Relaxed structures from a DFT study of these cases:
- a 2-atom Sn cluster on Ti(0001)
- a single Sn adatom on Ti(0001)
- a 3-atom Sn cluster on Ti(0001)
- a 4-atom Sn cluster on Ti(0001)
- a 5-atom Sn cluster on Ti(0001)
- a 6-atom Sn cluster on Ti(0001)

They can include metastable forms and reference structures, such as a clean host or a free molecule. Learned potentials proposed many of the starting structures, and made any amorphous part.

A slab (Sn3Ti64, net moment 7.3 μB), relaxed in r2SCAN+rVV10 with the first 32 atoms held:
67
Lattice="11.712 0 0 5.856 10.1429 0 0 0 25.4" pbc="T T F"
Ti 0 0 2
Ti 2.928 0 2
Ti 5.856 0 2
Ti 8.784 0 2
Ti 1.464 2.535 2
Ti 4.392 2.535 2
Ti 7.32 2.535 2
Ti 10.248 2.535 2
Ti 2.928 5.072 2
Ti 5.856 5.072 2
Ti 8.784 5.072 2
Ti 11.712 5.072 2
Ti 4.392 7.607 2
Ti 7.32 7.607 2
Ti 10.248 7.607 2
Ti 13.176 7.607 2
Ti 2.928 1.691 4.313
Ti 5.856 1.691 4.313
Ti 8.784 1.691 4.313
Ti 11.712 1.691 4.313
Ti 4.392 4.226 4.313
Ti 7.32 4.226 4.313
Ti 10.248 4.226 4.313
Ti 13.176 4.226 4.313
Ti 5.856 6.762 4.313
Ti 8.784 6.762 4.313
Ti 11.712 6.762 4.313
Ti 14.64 6.762 4.313
Ti 7.32 9.297 4.313
Ti 10.248 9.297 4.313
Ti 13.176 9.297 4.313
Ti 16.104 9.297 4.313
Ti 5.932 0.078 6.705
Ti 10.282 2.44 6.707
Ti 8.676 5.071 6.661
Ti 10.312 7.514 6.659
Ti 16.005 7.635 6.706
Ti 7.376 7.709 6.66
Ti 2.822 0.027 6.76
Ti 8.791 0.01 6.798
Ti 4.365 2.493 6.792
Ti 7.394 2.607 6.84
Ti 13.156 2.587 6.793
Ti 5.894 4.965 6.76
Ti 2.988 5.067 6.793
Ti 11.794 5.157 6.761
Ti 13.088 7.633 6.839
Ti 5.886 10.054 6.843
Ti 10.234 4.206 8.72
Ti 5.848 6.793 8.717
Ti 10.283 9.296 8.718
Ti 8.788 6.766 8.77
Ti 11.759 1.64 8.96
Ti 2.92 1.657 9.008
Ti 8.834 1.712 9.009
Ti 5.887 1.758 8.957
Ti 4.434 4.235 9.008
Ti 13.156 4.256 9.009
Ti 14.575 6.754 8.959
Ti 13.144 9.331 9.003
Ti 16.099 9.252 9.006
Ti 7.429 4.343 9.195
Ti 11.565 6.799 9.193
Ti 7.37 9.152 9.194
Sn 9.718 5.231 11.178
Sn 6.991 6.728 11.175
Sn 9.652 8.342 11.176

A slab (Sn3Ti64, net moment 7.9 μB), relaxed in RPBE with the first 32 atoms held:
67
Lattice="11.8676 0 0 5.9338 10.2777 0 0 0 25.7376" pbc="T T F"
Ti 0 0 2.027
Ti 2.967 0 2.027
Ti 5.934 0 2.027
Ti 8.9 0 2.027
Ti 1.483 2.569 2.027
Ti 4.451 2.569 2.027
Ti 7.418 2.569 2.027
Ti 10.384 2.569 2.027
Ti 2.967 5.139 2.027
Ti 5.934 5.139 2.027
Ti 8.9 5.139 2.027
Ti 11.867 5.139 2.027
Ti 4.451 7.708 2.027
Ti 7.418 7.708 2.027
Ti 10.384 7.708 2.027
Ti 13.351 7.708 2.027
Ti 2.967 1.713 4.37
Ti 5.934 1.713 4.37
Ti 8.9 1.713 4.37
Ti 11.867 1.713 4.37
Ti 4.451 4.282 4.37
Ti 7.418 4.282 4.37
Ti 10.384 4.282 4.37
Ti 13.351 4.282 4.37
Ti 5.934 6.852 4.37
Ti 8.9 6.852 4.37
Ti 11.867 6.852 4.37
Ti 14.835 6.852 4.37
Ti 7.418 9.421 4.37
Ti 10.384 9.421 4.37
Ti 13.351 9.421 4.37
Ti 16.318 9.421 4.37
Ti 8.778 5.154 6.732
Ti 10.431 7.592 6.734
Ti 7.493 7.804 6.732
Ti 2.848 0.029 6.815
Ti 6.016 0.075 6.781
Ti 4.42 2.526 6.84
Ti 10.409 2.457 6.78
Ti 13.327 2.612 6.841
Ti 5.965 5.017 6.816
Ti 3.02 5.131 6.838
Ti 11.957 5.224 6.815
Ti 16.21 7.74 6.779
Ti 14.834 10.276 6.846
Ti 7.498 2.633 6.887
Ti 13.254 7.744 6.885
Ti 5.951 10.172 6.887
Ti 10.355 4.273 8.812
Ti 5.941 6.879 8.813
Ti 10.404 9.398 8.815
Ti 8.899 6.849 8.913
Ti 11.92 1.64 9.027
Ti 5.967 1.793 9.027
Ti 14.746 6.838 9.024
Ti 2.953 1.69 9.068
Ti 8.933 1.716 9.077
Ti 4.473 4.279 9.068
Ti 13.341 4.301 9.067
Ti 13.329 9.445 9.076
Ti 16.305 9.387 9.077
Ti 7.511 4.382 9.263
Ti 11.734 6.881 9.262
Ti 7.457 9.287 9.263
Sn 9.84 5.253 11.348
Sn 7.05 6.831 11.348
Sn 9.814 8.456 11.349

A slab (Sn4Ti64, net moment 11.9 μB), relaxed in PBEsol with the first 32 atoms held:
68
Lattice="11.6044 0 0 5.8022 10.0497 0 0 0 25.1666" pbc="T T F"
Ti 0 0 1.982
Ti 2.901 0 1.982
Ti 5.802 0 1.982
Ti 8.703 0 1.982
Ti 1.45 2.512 1.982
Ti 4.352 2.512 1.982
Ti 7.253 2.512 1.982
Ti 10.154 2.512 1.982
Ti 2.901 5.025 1.982
Ti 5.802 5.025 1.982
Ti 8.703 5.025 1.982
Ti 11.604 5.025 1.982
Ti 4.352 7.537 1.982
Ti 7.253 7.537 1.982
Ti 10.154 7.537 1.982
Ti 13.055 7.537 1.982
Ti 2.901 1.675 4.273
Ti 5.802 1.675 4.273
Ti 8.703 1.675 4.273
Ti 11.604 1.675 4.273
Ti 4.352 4.187 4.273
Ti 7.253 4.187 4.273
Ti 10.154 4.187 4.273
Ti 13.055 4.187 4.273
Ti 5.802 6.7 4.273
Ti 8.703 6.7 4.273
Ti 11.604 6.7 4.273
Ti 14.506 6.7 4.273
Ti 7.253 9.212 4.273
Ti 10.154 9.212 4.273
Ti 13.055 9.212 4.273
Ti 15.956 9.212 4.273
Ti 12.969 7.584 6.543
Ti 3.027 0.128 6.596
Ti 11.458 0.083 6.638
Ti 7.292 2.382 6.594
Ti 5.664 5.046 6.568
Ti 11.655 4.964 6.635
Ti 7.275 7.389 6.565
Ti 4.452 7.648 6.564
Ti 1.423 2.462 6.72
Ti 4.447 2.594 6.706
Ti 10.124 2.574 6.72
Ti 2.909 4.894 6.669
Ti 8.853 5.119 6.677
Ti 9.983 7.65 6.674
Ti 14.487 9.911 6.723
Ti 11.619 9.998 6.71
Ti 7.295 9.245 8.521
Ti 7.249 4.16 8.563
Ti 14.494 6.753 8.576
Ti 5.799 6.684 8.72
Ti 11.477 6.699 8.653
Ti 8.733 1.591 8.808
Ti 5.846 1.705 8.846
Ti 2.962 1.767 8.826
Ti 11.598 1.641 8.903
Ti 13.048 4.248 8.903
Ti 10.173 4.251 8.925
Ti 13.037 9.065 8.928
Ti 10.085 9.248 8.919
Ti 4.438 4.281 9.048
Ti 16.01 9.115 9.02
Ti 8.533 6.746 9.093
Sn 12.812 6.621 11.002
Sn 6.742 8.411 11.033
Sn 6.771 5.1 11.066
Sn 4.153 6.733 11.108

A slab (Sn4Ti64, net moment 12.7 μB), relaxed in PBEsol with the first 32 atoms held:
68
Lattice="11.6044 0 0 5.8022 10.0497 0 0 0 25.1666" pbc="T T F"
Ti 0 0 1.982
Ti 2.901 0 1.982
Ti 5.802 0 1.982
Ti 8.703 0 1.982
Ti 1.45 2.512 1.982
Ti 4.352 2.512 1.982
Ti 7.253 2.512 1.982
Ti 10.154 2.512 1.982
Ti 2.901 5.025 1.982
Ti 5.802 5.025 1.982
Ti 8.703 5.025 1.982
Ti 11.604 5.025 1.982
Ti 4.352 7.537 1.982
Ti 7.253 7.537 1.982
Ti 10.154 7.537 1.982
Ti 13.055 7.537 1.982
Ti 2.901 1.675 4.273
Ti 5.802 1.675 4.273
Ti 8.703 1.675 4.273
Ti 11.604 1.675 4.273
Ti 4.352 4.187 4.273
Ti 7.253 4.187 4.273
Ti 10.154 4.187 4.273
Ti 13.055 4.187 4.273
Ti 5.802 6.7 4.273
Ti 8.703 6.7 4.273
Ti 11.604 6.7 4.273
Ti 14.506 6.7 4.273
Ti 7.253 9.212 4.273
Ti 10.154 9.212 4.273
Ti 13.055 9.212 4.273
Ti 15.956 9.212 4.273
Ti 5.814 0.108 6.529
Ti 8.818 0.105 6.6
Ti 10.186 2.457 6.595
Ti 5.828 4.876 6.633
Ti 8.596 5.017 6.566
Ti 12.985 7.45 6.641
Ti 10.245 7.479 6.6
Ti 7.322 7.634 6.554
Ti 15.752 7.624 6.625
Ti 2.769 0.031 6.672
Ti 4.339 2.456 6.728
Ti 13.07 2.573 6.708
Ti 3.012 5.048 6.717
Ti 11.663 5.108 6.68
Ti 5.827 9.917 6.687
Ti 7.343 2.521 6.773
Ti 5.72 6.714 8.524
Ti 10.162 4.177 8.63
Ti 13.116 9.247 8.566
Ti 8.686 6.704 8.671
Ti 10.201 9.262 8.65
Ti 11.648 1.594 8.77
Ti 2.893 1.619 8.911
Ti 5.872 1.617 8.89
Ti 8.812 1.694 8.921
Ti 4.414 4.196 8.886
Ti 13.053 4.257 8.867
Ti 14.348 6.736 8.914
Ti 15.964 9.205 8.906
Ti 7.33 4.295 9.022
Ti 7.237 9.067 9.044
Ti 11.482 6.783 9.099
Sn 6.732 6.529 11.023
Sn 12.052 9.229 11.009
Sn 9.556 5.204 11.063
Sn 9.232 8.311 11.141

A slab (Sn4Ti64, net moment 12.4 μB), relaxed in PBEsol with the first 32 atoms held:
68
Lattice="11.6044 0 0 5.8022 10.0497 0 0 0 25.1666" pbc="T T F"
Ti 0 0 1.982
Ti 2.901 0 1.982
Ti 5.802 0 1.982
Ti 8.703 0 1.982
Ti 1.45 2.512 1.982
Ti 4.352 2.512 1.982
Ti 7.253 2.512 1.982
Ti 10.154 2.512 1.982
Ti 2.901 5.025 1.982
Ti 5.802 5.025 1.982
Ti 8.703 5.025 1.982
Ti 11.604 5.025 1.982
Ti 4.352 7.537 1.982
Ti 7.253 7.537 1.982
Ti 10.154 7.537 1.982
Ti 13.055 7.537 1.982
Ti 2.901 1.675 4.273
Ti 5.802 1.675 4.273
Ti 8.703 1.675 4.273
Ti 11.604 1.675 4.273
Ti 4.352 4.187 4.273
Ti 7.253 4.187 4.273
Ti 10.154 4.187 4.273
Ti 13.055 4.187 4.273
Ti 5.802 6.7 4.273
Ti 8.703 6.7 4.273
Ti 11.604 6.7 4.273
Ti 14.506 6.7 4.273
Ti 7.253 9.212 4.273
Ti 10.154 9.212 4.273
Ti 13.055 9.212 4.273
Ti 15.956 9.212 4.273
Ti 2.734 0.114 6.598
Ti 5.927 0.13 6.569
Ti 10.204 2.341 6.57
Ti 5.788 4.822 6.599
Ti 8.543 5.114 6.587
Ti 11.788 5.114 6.599
Ti 10.158 7.354 6.588
Ti 7.411 7.632 6.588
Ti 15.783 7.581 6.569
Ti 8.704 0.001 6.667
Ti 4.3 2.459 6.734
Ti 7.426 2.593 6.712
Ti 13.035 2.584 6.733
Ti 2.975 5.008 6.732
Ti 12.9 7.648 6.712
Ti 5.786 9.861 6.712
Ti 10.179 4.136 8.448
Ti 5.745 6.705 8.449
Ti 10.188 9.261 8.448
Ti 11.656 1.554 8.818
Ti 5.882 1.78 8.817
Ti 14.376 6.716 8.817
Ti 2.897 1.609 8.919
Ti 8.789 1.684 8.893
Ti 4.41 4.216 8.918
Ti 13.002 4.224 8.917
Ti 15.922 9.134 8.893
Ti 13.006 9.283 8.893
Ti 7.316 4.315 8.987
Ti 11.465 6.692 8.987
Ti 7.332 9.095 8.986
Ti 8.706 6.699 9.052
Sn 9.845 4.738 10.948
Sn 6.436 6.696 10.948
Sn 9.833 8.67 10.947
Sn 8.706 6.701 12.747

A slab (Sn4Ti64, net moment 8.1 μB), relaxed in r2SCAN+rVV10 with the first 32 atoms held:
68
Lattice="11.712 0 0 5.856 10.1429 0 0 0 25.4" pbc="T T F"
Ti 0 0 2
Ti 2.928 0 2
Ti 5.856 0 2
Ti 8.784 0 2
Ti 1.464 2.535 2
Ti 4.392 2.535 2
Ti 7.32 2.535 2
Ti 10.248 2.535 2
Ti 2.928 5.072 2
Ti 5.856 5.072 2
Ti 8.784 5.072 2
Ti 11.712 5.072 2
Ti 4.392 7.607 2
Ti 7.32 7.607 2
Ti 10.248 7.607 2
Ti 13.176 7.607 2
Ti 2.928 1.691 4.313
Ti 5.856 1.691 4.313
Ti 8.784 1.691 4.313
Ti 11.712 1.691 4.313
Ti 4.392 4.226 4.313
Ti 7.32 4.226 4.313
Ti 10.248 4.226 4.313
Ti 13.176 4.226 4.313
Ti 5.856 6.762 4.313
Ti 8.784 6.762 4.313
Ti 11.712 6.762 4.313
Ti 14.64 6.762 4.313
Ti 7.32 9.297 4.313
Ti 10.248 9.297 4.313
Ti 13.176 9.297 4.313
Ti 16.104 9.297 4.313
Ti 11.588 0.048 6.722
Ti 3.018 0.091 6.699
Ti 7.345 2.434 6.693
Ti 2.943 4.969 6.746
Ti 5.734 5.099 6.658
Ti 7.363 7.471 6.663
Ti 13.097 7.64 6.672
Ti 4.481 7.702 6.688
Ti 13.147 2.492 6.808
Ti 4.468 2.607 6.837
Ti 10.224 2.584 6.803
Ti 11.759 5.053 6.764
Ti 8.901 5.161 6.757
Ti 10.129 7.665 6.827
Ti 14.645 10.033 6.849
Ti 11.719 10.132 6.809
Ti 7.31 4.221 8.68
Ti 14.637 6.803 8.742
Ti 7.34 9.301 8.657
Ti 5.878 6.764 8.853
Ti 11.653 6.756 8.903
Ti 8.811 1.637 8.96
Ti 11.706 1.633 9.023
Ti 5.912 1.715 9.021
Ti 2.956 1.768 8.979
Ti 10.243 4.257 9.022
Ti 13.192 4.27 9.024
Ti 13.141 9.178 9.039
Ti 10.197 9.334 9.033
Ti 4.486 4.34 9.147
Ti 8.632 6.803 9.239
Ti 16.171 9.179 9.171
Sn 6.757 5.009 11.201
Sn 13.125 6.751 11.242
Sn 6.742 8.578 11.178
Sn 4.311 6.762 11.275

A slab (Sn4Ti64, net moment 9.8 μB), relaxed in RPBE with the first 32 atoms held:
68
Lattice="11.8676 0 0 5.9338 10.2777 0 0 0 25.7376" pbc="T T F"
Ti 0 0 2.027
Ti 2.967 0 2.027
Ti 5.934 0 2.027
Ti 8.9 0 2.027
Ti 1.483 2.569 2.027
Ti 4.451 2.569 2.027
Ti 7.418 2.569 2.027
Ti 10.384 2.569 2.027
Ti 2.967 5.139 2.027
Ti 5.934 5.139 2.027
Ti 8.9 5.139 2.027
Ti 11.867 5.139 2.027
Ti 4.451 7.708 2.027
Ti 7.418 7.708 2.027
Ti 10.384 7.708 2.027
Ti 13.351 7.708 2.027
Ti 2.967 1.713 4.37
Ti 5.934 1.713 4.37
Ti 8.9 1.713 4.37
Ti 11.867 1.713 4.37
Ti 4.451 4.282 4.37
Ti 7.418 4.282 4.37
Ti 10.384 4.282 4.37
Ti 13.351 4.282 4.37
Ti 5.934 6.852 4.37
Ti 8.9 6.852 4.37
Ti 11.867 6.852 4.37
Ti 14.835 6.852 4.37
Ti 7.418 9.421 4.37
Ti 10.384 9.421 4.37
Ti 13.351 9.421 4.37
Ti 16.318 9.421 4.37
Ti 5.803 5.166 6.734
Ti 7.446 7.556 6.725
Ti 13.298 7.745 6.715
Ti 4.551 7.809 6.749
Ti 3.081 0.097 6.772
Ti 11.75 0.063 6.792
Ti 7.441 2.444 6.767
Ti 2.977 5.036 6.825
Ti 11.91 5.086 6.813
Ti 9.034 5.216 6.805
Ti 10.24 7.788 6.848
Ti 13.336 2.546 6.87
Ti 4.525 2.642 6.883
Ti 10.349 2.623 6.863
Ti 11.877 10.216 6.869
Ti 14.836 10.163 6.907
Ti 7.409 4.272 8.772
Ti 14.836 6.904 8.831
Ti 7.451 9.411 8.752
Ti 11.806 6.857 8.894
Ti 8.935 1.659 9.031
Ti 3.001 1.787 9.042
Ti 5.951 6.844 8.962
Ti 5.973 1.709 9.053
Ti 11.863 1.702 9.072
Ti 10.382 4.33 9.107
Ti 13.364 4.347 9.117
Ti 13.328 9.283 9.123
Ti 10.331 9.439 9.123
Ti 4.542 4.378 9.214
Ti 8.765 6.873 9.23
Ti 16.401 9.32 9.219
Sn 13.131 6.838 11.329
Sn 7.01 8.57 11.346
Sn 7.014 5.199 11.353
Sn 4.288 6.869 11.396

A slab (Sn4Ti64, net moment 7.4 μB), relaxed in r2SCAN+rVV10 with the first 32 atoms held:
68
Lattice="11.712 0 0 5.856 10.1429 0 0 0 25.4" pbc="T T F"
Ti 0 0 2
Ti 2.928 0 2
Ti 5.856 0 2
Ti 8.784 0 2
Ti 1.464 2.535 2
Ti 4.392 2.535 2
Ti 7.32 2.535 2
Ti 10.248 2.535 2
Ti 2.928 5.072 2
Ti 5.856 5.072 2
Ti 8.784 5.072 2
Ti 11.712 5.072 2
Ti 4.392 7.607 2
Ti 7.32 7.607 2
Ti 10.248 7.607 2
Ti 13.176 7.607 2
Ti 2.928 1.691 4.313
Ti 5.856 1.691 4.313
Ti 8.784 1.691 4.313
Ti 11.712 1.691 4.313
Ti 4.392 4.226 4.313
Ti 7.32 4.226 4.313
Ti 10.248 4.226 4.313
Ti 13.176 4.226 4.313
Ti 5.856 6.762 4.313
Ti 8.784 6.762 4.313
Ti 11.712 6.762 4.313
Ti 14.64 6.762 4.313
Ti 7.32 9.297 4.313
Ti 10.248 9.297 4.313
Ti 13.176 9.297 4.313
Ti 16.104 9.297 4.313
Ti 2.787 0.093 6.679
Ti 5.976 0.091 6.67
Ti 10.267 2.387 6.67
Ti 5.845 4.903 6.68
Ti 11.864 5.146 6.679
Ti 8.602 5.165 6.67
Ti 10.258 7.403 6.67
Ti 7.492 7.718 6.67
Ti 15.966 7.665 6.67
Ti 8.784 0 6.823
Ti 4.359 2.482 6.823
Ti 7.441 2.613 6.836
Ti 13.146 2.59 6.822
Ti 2.99 5.069 6.822
Ti 13.048 7.673 6.835
Ti 5.863 9.999 6.836
Ti 10.238 4.206 8.559
Ti 5.844 6.78 8.56
Ti 10.27 9.299 8.559
Ti 2.926 1.635 9.047
Ti 11.742 1.617 8.982
Ti 5.904 1.753 8.981
Ti 4.441 4.252 9.047
Ti 13.128 4.254 9.047
Ti 14.562 6.771 8.981
Ti 8.839 1.719 9.065
Ti 7.396 4.345 9.141
Ti 11.572 6.767 9.141
Ti 7.385 9.172 9.141
Ti 16.101 9.235 9.065
Ti 13.123 9.331 9.064
Ti 8.784 6.761 9.166
Sn 9.95 4.764 11.07
Sn 6.474 6.752 11.072
Sn 9.933 8.768 11.07
Sn 8.786 6.761 12.852

A slab (Sn4Ti64, net moment 8.2 μB), relaxed in RPBE with the first 32 atoms held:
68
Lattice="11.8676 0 0 5.9338 10.2777 0 0 0 25.7376" pbc="T T F"
Ti 0 0 2.027
Ti 2.967 0 2.027
Ti 5.934 0 2.027
Ti 8.9 0 2.027
Ti 1.483 2.569 2.027
Ti 4.451 2.569 2.027
Ti 7.418 2.569 2.027
Ti 10.384 2.569 2.027
Ti 2.967 5.139 2.027
Ti 5.934 5.139 2.027
Ti 8.9 5.139 2.027
Ti 11.867 5.139 2.027
Ti 4.451 7.708 2.027
Ti 7.418 7.708 2.027
Ti 10.384 7.708 2.027
Ti 13.351 7.708 2.027
Ti 2.967 1.713 4.37
Ti 5.934 1.713 4.37
Ti 8.9 1.713 4.37
Ti 11.867 1.713 4.37
Ti 4.451 4.282 4.37
Ti 7.418 4.282 4.37
Ti 10.384 4.282 4.37
Ti 13.351 4.282 4.37
Ti 5.934 6.852 4.37
Ti 8.9 6.852 4.37
Ti 11.867 6.852 4.37
Ti 14.835 6.852 4.37
Ti 7.418 9.421 4.37
Ti 10.384 9.421 4.37
Ti 13.351 9.421 4.37
Ti 16.318 9.421 4.37
Ti 8.901 0.001 6.843
Ti 2.826 0.091 6.781
Ti 6.049 0.096 6.757
Ti 10.41 2.423 6.756
Ti 5.926 4.972 6.781
Ti 8.735 5.222 6.759
Ti 12.017 5.216 6.782
Ti 10.396 7.523 6.759
Ti 7.572 7.811 6.759
Ti 16.177 7.76 6.757
Ti 4.414 2.528 6.871
Ti 7.545 2.641 6.879
Ti 13.333 2.621 6.87
Ti 3.021 5.128 6.871
Ti 13.226 7.784 6.879
Ti 5.931 10.131 6.879
Ti 10.375 4.259 8.72
Ti 5.917 6.872 8.72
Ti 10.409 9.426 8.72
Ti 11.913 1.626 9.031
Ti 5.987 1.796 9.032
Ti 14.736 6.856 9.032
Ti 2.97 1.683 9.111
Ti 8.951 1.714 9.108
Ti 4.475 4.3 9.11
Ti 13.324 4.294 9.111
Ti 16.292 9.377 9.108
Ti 13.326 9.465 9.108
Ti 7.475 4.382 9.205
Ti 8.9 6.853 9.165
Ti 11.752 6.851 9.205
Ti 7.474 9.322 9.205
Sn 10.006 4.931 11.257
Sn 6.684 6.853 11.257
Sn 10.013 8.77 11.257
Sn 8.901 6.852 13.24

A slab (Sn5Ti64, net moment 10.9 μB), relaxed in PBEsol with the first 32 atoms held:
69
Lattice="11.6044 0 0 5.8022 10.0497 0 0 0 25.1666" pbc="T T F"
Ti 0 0 1.982
Ti 2.901 0 1.982
Ti 5.802 0 1.982
Ti 8.703 0 1.982
Ti 1.45 2.512 1.982
Ti 4.352 2.512 1.982
Ti 7.253 2.512 1.982
Ti 10.154 2.512 1.982
Ti 2.901 5.025 1.982
Ti 5.802 5.025 1.982
Ti 8.703 5.025 1.982
Ti 11.604 5.025 1.982
Ti 4.352 7.537 1.982
Ti 7.253 7.537 1.982
Ti 10.154 7.537 1.982
Ti 13.055 7.537 1.982
Ti 2.901 1.675 4.273
Ti 5.802 1.675 4.273
Ti 8.703 1.675 4.273
Ti 11.604 1.675 4.273
Ti 4.352 4.187 4.273
Ti 7.253 4.187 4.273
Ti 10.154 4.187 4.273
Ti 13.055 4.187 4.273
Ti 5.802 6.7 4.273
Ti 8.703 6.7 4.273
Ti 11.604 6.7 4.273
Ti 14.506 6.7 4.273
Ti 7.253 9.212 4.273
Ti 10.154 9.212 4.273
Ti 13.055 9.212 4.273
Ti 15.956 9.212 4.273
Ti 10.079 2.451 6.534
Ti 15.965 7.556 6.537
Ti 2.719 0.14 6.627
Ti 5.94 0.074 6.616
Ti 13.09 2.615 6.637
Ti 5.772 4.926 6.642
Ti 11.703 5.003 6.616
Ti 10.134 7.402 6.566
Ti 12.98 7.638 6.567
Ti 5.773 9.863 6.613
Ti 4.365 2.413 6.735
Ti 7.297 2.553 6.741
Ti 2.878 4.944 6.675
Ti 8.578 5.108 6.69
Ti 7.429 7.614 6.662
Ti 14.561 9.978 6.783
Ti 10.102 9.269 8.505
Ti 11.6 1.576 8.568
Ti 5.887 6.691 8.626
Ti 14.503 6.736 8.621
Ti 10.138 4.131 8.655
Ti 11.611 6.715 8.737
Ti 5.803 1.613 8.894
Ti 8.799 1.676 8.891
Ti 2.774 1.777 8.931
Ti 4.326 4.22 8.888
Ti 12.946 4.239 9.044
Ti 7.258 4.257 8.955
Ti 16.004 9.027 8.966
Ti 12.983 9.125 8.981
Ti 7.288 9.204 8.951
Ti 8.867 6.778 9.061
Sn 11.168 2.568 10.992
Sn 4.629 6.578 11.013
Sn 10.733 8.622 11.048
Sn 13.245 6.741 11.123
Sn 10.42 5.422 11.187

A slab (Sn5Ti64, net moment 10.4 μB), relaxed in PBEsol with the first 32 atoms held:
69
Lattice="11.6044 0 0 5.8022 10.0497 0 0 0 25.1666" pbc="T T F"
Ti 0 0 1.982
Ti 2.901 0 1.982
Ti 5.802 0 1.982
Ti 8.703 0 1.982
Ti 1.45 2.512 1.982
Ti 4.352 2.512 1.982
Ti 7.253 2.512 1.982
Ti 10.154 2.512 1.982
Ti 2.901 5.025 1.982
Ti 5.802 5.025 1.982
Ti 8.703 5.025 1.982
Ti 11.604 5.025 1.982
Ti 4.352 7.537 1.982
Ti 7.253 7.537 1.982
Ti 10.154 7.537 1.982
Ti 13.055 7.537 1.982
Ti 2.901 1.675 4.273
Ti 5.802 1.675 4.273
Ti 8.703 1.675 4.273
Ti 11.604 1.675 4.273
Ti 4.352 4.187 4.273
Ti 7.253 4.187 4.273
Ti 10.154 4.187 4.273
Ti 13.055 4.187 4.273
Ti 5.802 6.7 4.273
Ti 8.703 6.7 4.273
Ti 11.604 6.7 4.273
Ti 14.506 6.7 4.273
Ti 7.253 9.212 4.273
Ti 10.154 9.212 4.273
Ti 13.055 9.212 4.273
Ti 15.956 9.212 4.273
Ti 10.149 2.603 6.533
Ti 2.684 0.117 6.641
Ti 5.862 0.106 6.561
Ti 1.546 2.625 6.595
Ti 2.972 4.999 6.615
Ti 5.818 4.962 6.611
Ti 10.184 7.386 6.613
Ti 12.938 7.529 6.59
Ti 7.434 7.595 6.639
Ti 15.906 7.633 6.61
Ti 5.741 9.897 6.645
Ti 14.588 10.031 6.626
Ti 4.359 2.422 6.724
Ti 7.154 2.526 6.654
Ti 8.638 4.972 6.792
Ti 11.688 5.048 6.783
Ti 10.058 9.222 8.509
Ti 11.662 1.669 8.552
Ti 5.843 6.707 8.588
Ti 8.752 1.732 8.678
Ti 14.48 6.716 8.687
Ti 13.008 9.216 8.711
Ti 2.886 1.679 8.922
Ti 10.225 4.096 8.897
Ti 4.399 4.205 8.866
Ti 13.155 4.222 8.907
Ti 8.762 6.752 8.896
Ti 5.778 1.552 9.023
Ti 7.198 4.096 8.966
Ti 11.615 6.823 9.034
Ti 7.061 9.201 8.982
Ti 15.84 9.198 9.131
Sn 10.615 1.601 10.996
Sn 4.79 6.749 11.033
Sn 7.734 0.809 11.148
Sn 10.898 9.186 11.07
Sn 13.606 7.71 11.162

A slab (Sn5Ti64, net moment 11.9 μB), relaxed in PBEsol with the first 32 atoms held:
69
Lattice="11.6044 0 0 5.8022 10.0497 0 0 0 25.1666" pbc="T T F"
Ti 0 0 1.982
Ti 2.901 0 1.982
Ti 5.802 0 1.982
Ti 8.703 0 1.982
Ti 1.45 2.512 1.982
Ti 4.352 2.512 1.982
Ti 7.253 2.512 1.982
Ti 10.154 2.512 1.982
Ti 2.901 5.025 1.982
Ti 5.802 5.025 1.982
Ti 8.703 5.025 1.982
Ti 11.604 5.025 1.982
Ti 4.352 7.537 1.982
Ti 7.253 7.537 1.982
Ti 10.154 7.537 1.982
Ti 13.055 7.537 1.982
Ti 2.901 1.675 4.273
Ti 5.802 1.675 4.273
Ti 8.703 1.675 4.273
Ti 11.604 1.675 4.273
Ti 4.352 4.187 4.273
Ti 7.253 4.187 4.273
Ti 10.154 4.187 4.273
Ti 13.055 4.187 4.273
Ti 5.802 6.7 4.273
Ti 8.703 6.7 4.273
Ti 11.604 6.7 4.273
Ti 14.506 6.7 4.273
Ti 7.253 9.212 4.273
Ti 10.154 9.212 4.273
Ti 13.055 9.212 4.273
Ti 15.956 9.212 4.273
Ti 7.188 7.578 6.543
Ti 2.997 0.003 6.629
Ti 11.38 0.096 6.645
Ti 1.458 2.309 6.623
Ti 7.076 2.603 6.59
Ti 10.287 2.615 6.58
Ti 8.694 4.876 6.611
Ti 3.07 5.069 6.568
Ti 11.465 5.116 6.592
Ti 14.451 9.844 6.565
Ti 5.844 0.048 6.746
Ti 4.275 2.505 6.738
Ti 5.93 5.134 6.726
Ti 13.05 7.374 6.714
Ti 4.431 7.557 6.7
Ti 10.277 7.621 6.656
Ti 8.657 1.587 8.434
Ti 13.128 4.203 8.47
Ti 8.662 6.702 8.597
Ti 7.156 9.364 8.604
Ti 4.45 4.205 8.827
Ti 13.024 9.109 8.841
Ti 2.817 1.659 8.946
Ti 5.842 1.7 8.913
Ti 14.551 6.637 8.861
Ti 5.923 6.812 8.948
Ti 10.068 9.196 8.908
Ti 15.875 9.253 8.928
Ti 11.52 1.799 9.001
Ti 7.37 4.153 8.967
Ti 10.176 4.155 8.965
Ti 11.542 6.592 8.988
Sn 9.032 2.168 10.931
Sn 12.406 4.126 10.961
Sn 7.823 8.359 10.99
Sn 9.186 5.783 11.106
Sn 10.295 3.842 12.945
